Relaxed structures: amorphous W71B29

A learned potential made each cell by melting and quenching, and DFT then relaxed it at 0 K.

A cell of the glass, with its volume free (B28W69), relaxed in r2SCAN:
97
Lattice="10.8803 0 0 0 10.8803 0 0 0 10.8803" pbc="T T T"
W 8.17 6.817 0.073
W 2.335 4.342 0.459
W 8.411 1.587 0.725
B 4.523 9.255 0.885
W 2.265 9.611 0.88
W 6.457 10.583 1.016
W 2.26 1.622 1.071
W 8.586 4.165 1.111
W 1.522 6.853 1.105
W 10.767 0.171 1.372
W 5.965 7.461 1.403
W 10.067 8.268 1.594
B 7.806 8.672 1.678
B 3.981 2.926 1.818
B 6.957 5.521 1.928
W 4.224 5.265 1.98
B 9.64 6.053 1.985
W 4.357 0.549 2.325
W 6.242 3.308 2.349
W 0.113 4.176 2.438
B 7.027 1.242 2.552
B 0.598 1.881 2.725
B 2.005 5.306 2.669
W 3.558 8.081 2.748
B 1.263 8.615 2.733
W 8.521 10.49 2.82
W 5.996 9.162 3.346
W 8.787 2.318 3.43
W 1.969 0.012 3.468
W 2.512 3.166 3.473
B 10.509 0.701 3.605
W 0.281 6.626 3.691
W 8.332 7.577 3.665
W 8.562 4.942 3.761
W 5.965 5.957 3.915
B 4.673 4.057 4.015
W 10.491 9.405 4.117
W 3.124 5.827 4.552
W 6.552 0.607 4.709
W 4.363 1.876 4.747
W 0.374 2.418 4.946
B 10.671 4.621 4.922
B 4.33 8.003 4.857
B 8.037 9.611 4.878
W 1.999 8.517 4.982
W 6.71 3.289 5.118
B 2.35 1.168 5.19
B 1.533 4.303 5.457
W 9.237 0.646 5.661
B 9.589 5.887 5.655
W 6.404 8.283 5.824
B 5.184 6.504 5.858
W 9.449 8.364 6.222
W 3.797 10.271 6.191
W 4.687 4.439 6.307
W 7.428 5.879 6.338
W 0.852 6.277 6.293
W 0.883 10.803 6.288
W 9.104 3.518 6.449
B 7.296 1.848 6.739
W 2.485 2.592 6.785
B 2.501 4.927 6.902
W 3.491 7.277 6.911
W 7.162 10.419 7.161
W 4.981 1.724 7.479
B 5.361 8.916 7.615
W 1.094 8.605 7.683
B 8.594 1.526 7.796
W 10.792 1.804 7.998
B 3.059 0.297 8.109
W 6.546 3.743 8.145
W 9.778 6.083 8.073
W 9.603 10.316 8.213
W 5.584 6.615 8.302
B 5.219 10.532 8.341
W 7.985 7.979 8.43
W 0.798 4.132 8.455
B 7.624 5.689 8.808
W 3.774 4.504 8.863
W 3.529 9 8.906
W 1.826 6.362 9.029
W 2.484 2.176 9.338
W 8.899 3.632 9.311
W 6.925 1.077 9.387
W 1.177 10.754 9.632
W 6.053 9.005 9.843
W 10.55 8.064 9.899
B 9.937 0.711 10.086
B 1.822 8.321 10.057
W 4.223 0.285 10.268
B 7.066 3.047 10.523
W 6.176 5.081 10.644
W 4.874 2.734 10.736
W 10.618 5.428 10.708
W 3.877 7.006 10.693
W 8.673 9.789 10.671
W 0.057 2.576 10.817

A cell of the glass, with its volume free (B28W69), relaxed in r2SCAN:
97
Lattice="10.8946 0 0 0 10.8946 0 0 0 10.8946" pbc="T T T"
B 2.008 3.689 0.035
W 8.161 2.094 0.218
B 4.536 0.129 0.274
B 8.658 0.038 0.43
W 0.169 2.562 0.582
W 4.043 4.276 0.926
B 9.242 5.406 0.924
W 6.996 4.544 1.024
W 7.976 8.938 1
W 5.591 6.83 1.102
B 9.136 3.711 1.19
W 1.385 7.879 1.268
W 1.497 0.183 1.452
B 2.274 2.771 1.502
W 6.454 0.18 1.601
B 10.507 6.375 1.694
W 1.513 5.006 1.946
B 10.045 8.182 1.941
W 3.912 9.288 1.88
W 3.82 1.272 2.159
W 9.457 0.42 2.311
B 5.374 2.994 2.269
B 9.735 2.501 2.374
W 8.133 6.698 2.528
W 3.65 6.598 2.797
W 7.567 2.677 2.94
W 10.008 4.535 2.968
W 6.203 8.718 3.213
W 0.981 2.135 3.277
W 5.822 4.882 3.44
W 0.501 9.67 3.411
W 3.223 3.768 3.473
B 5.181 10.653 3.478
B 2.234 8.237 3.608
W 0.058 6.994 3.813
W 8.84 8.954 3.793
B 1.015 4.38 4.134
W 2.987 10.465 4.202
W 7.467 0.317 4.252
W 5.121 1.79 4.397
B 9.749 0.051 4.521
B 2.745 1.834 4.753
W 9.629 2.315 4.755
W 8.16 5.059 4.762
B 4.511 5.851 4.925
W 2.304 5.932 5.189
W 6.406 7.203 5.288
W 3.816 8.154 5.344
W 0.81 0.479 5.486
B 7.354 9.238 5.515
W 7.048 2.894 5.78
B 5.987 5.018 5.799
W 10.541 5.263 5.791
W 4.089 3.696 5.897
W 5.402 10.233 5.921
W 9.053 7.627 6.048
W 1.013 8.538 6.043
W 1.363 3.177 6.12
W 8.703 0.332 6.71
W 3.199 0.956 6.769
B 5.379 1.583 6.861
B 10.787 1.618 7.108
B 2.519 7.295 7.104
W 9.369 3.333 7.236
W 4.613 6.273 7.236
B 5.727 4.163 7.373
B 6.658 0.266 7.557
W 7.543 5.4 7.58
W 6.708 8.488 7.814
W 2.165 5.267 7.868
W 1.031 10.651 8.037
B 0.148 4.531 8.078
W 3.76 8.909 8.071
W 9.981 6.405 8.151
W 9.772 9.117 8.171
W 6.943 2.427 8.407
W 3.901 3.039 8.375
W 4.891 0.294 8.829
W 1.067 2.747 8.844
W 1.22 7.954 8.985
B 5.207 7.294 9.143
W 9.772 1.239 9.153
W 5.229 4.976 9.548
W 7.595 10.69 9.511
B 8.071 8.593 9.645
B 7.188 4.085 9.793
W 9.345 4.219 9.814
W 7.432 6.524 9.987
B 0.932 0.727 10.146
W 0.92 5.439 10.244
W 2.644 9.833 10.325
W 2.925 1.681 10.452
W 5.536 9.053 10.517
W 3.35 7.026 10.551
W 9.836 7.312 10.676
W 10.568 9.875 10.716
W 5.586 2.242 10.872

A cell of the glass, with its volume free (B30W73), relaxed in r2SCAN:
103
Lattice="11.1128 0 0 0 11.1128 0 0 0 11.1128" pbc="T T T"
W 6.507 9.333 0.019
W 7.916 4.025 0.081
W 7.129 6.529 0.637
B 3.848 4.05 0.714
W 5.621 2.444 0.783
B 10.865 8.11 0.816
W 9.888 0.516 0.946
W 1.615 4.186 0.915
W 3.251 8.919 0.881
W 9.988 6.018 0.969
W 1.531 6.993 1.028
W 4.693 11.021 1.06
B 2.238 11.088 1.087
W 10.136 3.288 1.192
W 9.066 9.123 1.276
W 4.239 6.141 1.546
W 3.208 2.073 1.648
B 6.364 4.603 1.641
B 7.104 8.31 2.081
B 8.477 7.114 2.38
W 0.549 9.836 2.41
W 7.682 2.318 2.516
B 3.324 4.307 2.53
W 7.206 10.726 2.587
B 9.733 1.772 2.666
W 0.741 1.728 2.797
W 8.385 4.864 2.97
W 5.163 8.965 3.043
W 6.303 6.472 3.226
W 10.767 7.3 3.15
W 1.27 5.071 3.319
W 2.723 10.949 3.313
W 5.442 3.677 3.447
W 2.631 7.937 3.393
W 5.158 0.934 3.698
W 9.49 0.102 4.029
W 8.148 8.487 4.141
W 2.911 2.84 4.247
B 10.232 9.201 4.164
W 9.679 2.82 4.522
W 3.842 5.755 4.517
B 0.709 3.374 4.764
B 7.844 6.342 4.81
B 1.311 6.824 4.926
W 10.321 5.376 5.2
B 10.167 7.794 5.218
W 1.042 9.263 5.206
W 4.105 9.763 5.216
B 3.222 0.901 5.289
W 7.166 2.047 5.296
W 0.916 1.112 5.548
W 6.839 10.229 5.517
B 4.525 3.819 5.716
W 6.566 4.808 5.669
W 5.979 7.544 5.831
W 1.778 4.967 6.158
B 10.931 3.245 6.421
W 3.072 7.616 6.411
W 9.477 9.658 6.431
W 5.101 0.891 6.474
W 8.734 6.793 6.746
W 9.739 1.095 6.902
W 3.004 2.632 6.89
W 8.603 3.571 7.023
W 0.324 7.379 7.044
W 2.635 10.802 7.15
W 4.168 5.321 7.56
W 5.659 3.004 7.883
B 4.974 7.448 7.852
W 4.954 9.683 7.947
W 7.371 8.645 8.026
W 7.493 0.58 8.061
B 1.94 6.2 8.12
W 10.975 4.778 8.222
W 0.426 10.029 8.185
B 3.814 1.317 8.343
W 0.836 2.067 8.346
B 2.175 4.232 8.309
B 9.761 8.379 8.279
W 6.789 5.817 8.359
B 8.82 4.659 8.946
B 7.401 3.742 8.976
W 2.747 8.379 8.968
W 5.384 0.68 9.643
W 9.467 2.346 9.63
W 9.055 6.732 9.631
W 9.111 10.173 9.587
B 10.809 0.469 9.687
W 0.424 7.426 9.676
B 6.882 2.382 9.792
W 3.329 2.957 9.802
B 7.116 7.598 9.878
W 2.788 11.088 9.896
W 2.812 5.661 10.126
W 4.942 7.317 10.084
B 0.31 3.561 10.152
B 4.468 9.626 10.201
B 9.942 4.581 10.294
W 5.443 4.605 10.372
B 0.482 5.316 10.515
W 0.687 9.832 10.924
W 7.545 0.642 11.046
W 1.019 1.683 11.075

A cell of the glass, with its volume free (B28W69), relaxed in r2SCAN:
97
Lattice="10.8681 0 0 0 10.8681 0 0 0 10.8681" pbc="T T T"
B 2.969 3.734 0.018
W 8.123 9.808 0.045
W 3.798 10.838 0.045
W 3.547 7.791 0.218
B 2 9.503 0.16
B 6.047 0.14 0.356
B 6.645 5.255 0.608
W 0.781 5.651 0.572
W 4.74 2.306 0.738
W 6.785 7.497 0.841
B 1.323 7.938 0.944
W 10.748 9.7 0.902
W 1.481 1.036 0.965
B 5.216 9.212 0.96
W 4.308 5.218 1.112
W 10.079 3.155 1.323
W 7.67 1.318 1.39
B 6.212 3.64 1.549
W 8.812 5.634 1.54
B 8.858 8.198 1.631
B 10.011 0.856 1.84
W 2.009 3.57 2.02
B 8.061 3.524 2.332
W 2.493 9.431 2.497
W 2.39 6.574 2.589
W 5.732 10.63 2.555
B 0.431 2.02 2.74
W 10.753 7.579 2.79
W 5.023 7.875 2.804
W 6.413 5.336 2.918
W 8.563 10.006 2.94
W 3.445 1.096 3.016
W 4.27 3.556 3.413
W 0.051 4.826 3.391
B 4.298 5.902 3.544
W 6.576 2.369 3.556
W 8.066 7.371 3.626
W 0.361 10.811 3.551
W 9.283 1.849 3.891
B 4.25 9.8 4.116
W 8.245 4.514 4.42
B 7.39 0.343 4.62
W 1.393 2.633 4.582
B 1.215 6.545 4.551
W 3.325 7.835 4.918
W 6.322 9.011 4.881
W 2.918 5.007 5.039
W 5.183 0.82 5.17
W 0.608 8.731 5.161
W 2.541 10.838 5.216
W 5.727 6.375 5.354
B 0.785 4.931 5.514
W 9.975 6.559 5.466
W 8.972 9.791 5.635
W 5.807 3.732 5.796
B 7.954 7.431 5.816
W 10.057 3.568 5.988
B 4.364 9.606 6.056
W 3.427 2.409 6.232
W 0.107 0.8 6.427
W 7.846 1.952 6.395
W 8.098 5.191 6.938
W 1.648 6.595 6.886
W 6.545 10.49 7.041
W 2.111 9.338 7.199
B 5.574 1.799 7.296
B 2.061 1.085 7.429
W 1.432 3.677 7.372
W 3.983 4.769 7.528
B 5.992 5.643 7.521
W 6.724 7.796 7.543
W 9.422 7.832 7.788
B 10.866 9.595 7.836
W 4.072 0.058 7.943
W 3.994 7.657 7.986
W 9.12 0.081 8.132
W 9.243 3.064 8.535
W 6.328 3.59 8.521
W 10.676 5.541 8.503
B 7.596 9.493 8.72
W 3.268 2.326 9.133
W 1.257 0.079 9.301
W 6.825 1.087 9.322
W 1.169 8.053 9.393
B 3.107 9.333 9.369
W 2.571 5.503 9.455
W 7.938 5.713 9.519
B 7.635 7.957 9.608
W 5.57 9.195 9.63
B 10.195 9.556 9.558
W 5.381 6.182 9.698
B 4.41 4.123 9.882
W 0.854 3.195 10.021
W 9.747 1.144 10.412
B 9.811 4.695 10.44
W 9.76 7.371 10.629
W 7.804 3.398 10.768

A cell of the glass, with its volume free (B30W73), relaxed in r2SCAN:
103
Lattice="11.1128 0 0 0 11.1128 0 0 0 11.1128" pbc="T T T"
W 8.933 8.546 0.036
W 2.837 7.517 0.202
W 2.626 0.814 0.371
W 0.935 9.636 0.435
W 11.083 4.378 0.497
W 5.127 6.112 0.473
B 6.709 3.819 0.563
B 7.437 6.777 0.628
B 4.652 8.625 0.623
W 4.53 3.196 0.754
B 10.083 10.526 0.809
W 7.23 1.529 0.916
W 0.365 6.984 0.856
W 8.713 3.808 1.586
B 8.242 10.354 1.564
W 1.667 2.853 1.682
W 9.204 6.438 1.935
B 5.335 9.488 1.867
W 2.679 5.257 2.116
W 3.176 9.846 2.111
B 6.602 10.59 2.084
W 4.891 0.784 2.212
W 9.614 1.034 2.343
B 10.642 2.994 2.409
B 4.833 4.723 2.359
W 7.294 8.471 2.484
B 2.597 1.039 2.703
W 6.767 5.814 2.68
W 4.398 7.466 2.737
W 9.849 9.172 2.729
W 0.786 10.893 2.677
W 1.645 7.807 2.94
W 6.433 3.152 3.221
W 0.036 4.994 3.347
B 10.746 7.254 3.356
W 3.758 2.85 3.491
B 8.643 4.924 3.644
W 7.499 0.567 3.809
W 0.901 2.199 4.143
W 5.391 9.798 4.058
B 2.329 6.101 4.197
W 9.179 2.911 4.3
B 2.124 4.288 4.43
W 4.46 5.248 4.5
W 8.939 6.933 4.636
W 2.956 0.038 4.709
W 6.097 7.398 4.896
W 0.887 9.43 5.013
W 9.948 0.059 5.125
W 5.242 1.195 5.158
B 7.111 2.441 5.37
B 5.406 3.403 5.382
W 3.342 8.044 5.356
W 8.012 9.328 5.408
W 7.25 4.816 5.477
W 0.415 6.681 5.473
B 10.444 2.056 5.818
B 4.394 10.065 6.059
W 3.167 2.959 6.265
W 0.323 3.935 6.278
W 1.193 0.792 6.388
W 2.565 5.611 6.458
W 7.169 0.437 6.769
W 8.66 3.089 7.029
W 7.598 7.171 7.032
W 5.22 5.8 7.089
B 1.644 7.668 7.132
W 10.414 8.584 7.071
B 9.186 10.481 7.205
W 2.504 9.714 7.337
W 4.185 0.546 7.618
W 5.934 2.836 7.615
W 9.441 5.549 7.636
W 5.269 8.764 7.728
B 1.388 2.43 7.788
W 10.198 1.268 7.881
B 1.903 4.108 8.038
B 7.19 4.87 7.956
B 3.622 4.544 8.169
W 7.763 9.354 8.506
W 0.726 6.068 8.562
W 3.468 7.009 8.693
B 5.935 10.724 8.73
B 9.375 7.703 8.909
W 11.041 3.592 9.12
W 1.355 0.528 9.174
W 3.162 2.556 9.174
W 1.023 8.58 9.239
W 7.694 1.03 9.32
W 10.077 10.307 9.479
W 5.348 4.555 9.575
W 6.902 6.8 9.563
W 8.335 3.592 9.832
W 3.583 9.827 9.909
B 4.996 8.041 10.115
W 5.005 0.983 10.266
B 6.341 2.69 10.291
W 2.519 4.823 10.44
W 9.342 5.937 10.405
B 1.25 2.487 10.641
W 10.194 1.644 10.928
W 6.441 9.875 10.957
B 8.576 10.98 11.051
